Relaxed structures: Cs2NiPo2

Films of Cs2NiPo2 were cut with (010) or (100) faces. Each has the bulk's composition, and bare surfaces. Indices refer to the conventional cell of the ordered crystal (Immm). The in-plane lattice was held at the bulk's, and all atoms relaxed.

Cs2NiPo2 (Immm), relaxed in r2SCAN+rVV10:
{"group": "Immm", "cell": {"a": 3.979, "b": 8.512, "c": 11.438}, "sites": [["Cs", "4i", 0, 0, 0.3013], ["Ni", "2b", 0, 0.5, 0.5], ["Po", "4g", 0, 0.2031, 0]]}

The (100) surface of Cs2NiPo2 (Immm), 7.9 Å film, relaxed in r2SCAN:
20
Lattice="8.6421 0 0 0 11.574 0 0 0 18.9554" pbc="T T F"
Cs 4.321 2.559 5.809
Cs 4.321 9.015 5.809
Ni 0 0 7.255
Po 2.766 5.787 7.274
Po 5.876 5.787 7.274
Po 2.329 0 7.923
Po 6.313 0 7.923
Cs 0 3.24 8.631
Cs 0 8.333 8.631
Ni 4.321 5.787 9.264
Ni 0 0 9.692
Cs 4.321 2.546 10.324
Cs 4.321 9.027 10.324
Po 1.992 5.787 11.033
Po 6.65 5.787 11.033
Po 1.555 0 11.681
Po 7.087 0 11.681
Ni 4.321 5.787 11.701
Cs 0 3.228 13.146
Cs 0 8.346 13.146

The (100) surface of Cs2NiPo2 (Immm), 7.9 Å film, relaxed in PBEsol:
20
Lattice="8.3843 0 0 0 11.4236 0 0 0 18.9554" pbc="T T F"
Cs 4.192 2.534 5.857
Cs 4.192 8.889 5.857
Ni 0 0 7.248
Po 2.658 5.712 7.296
Po 5.726 5.712 7.296
Po 2.307 0 7.991
Po 6.077 0 7.991
Cs 0 3.158 8.624
Cs 0 8.266 8.624
Ni 4.192 5.712 9.292
Ni 0 0 9.663
Cs 4.192 2.554 10.332
Cs 4.192 8.87 10.332
Po 1.885 5.712 10.964
Po 6.5 5.712 10.964
Po 1.534 0 11.659
Po 6.85 0 11.659
Ni 4.192 5.712 11.707
Cs 0 3.178 13.098
Cs 0 8.246 13.098

The (100) surface of Cs2NiPo2 (Immm), 7.9 Å film, relaxed in r2SCAN+rVV10:
20
Lattice="8.5136 0 0 0 11.434 0 0 0 18.9554" pbc="T T F"
Cs 4.257 2.539 5.784
Cs 4.257 8.895 5.784
Ni 0 0 7.203
Po 2.708 5.717 7.311
Po 5.805 5.717 7.311
Po 2.313 0 7.907
Po 6.201 0 7.907
Cs 0 3.193 8.68
Cs 0 8.241 8.68
Ni 4.257 5.717 9.307
Ni 0 0 9.649
Cs 4.257 2.524 10.275
Cs 4.257 8.91 10.275
Po 1.944 5.717 11.049
Po 6.57 5.717 11.049
Po 1.549 0 11.644
Po 6.965 0 11.644
Ni 4.257 5.717 11.752
Cs 0 3.178 13.172
Cs 0 8.256 13.172
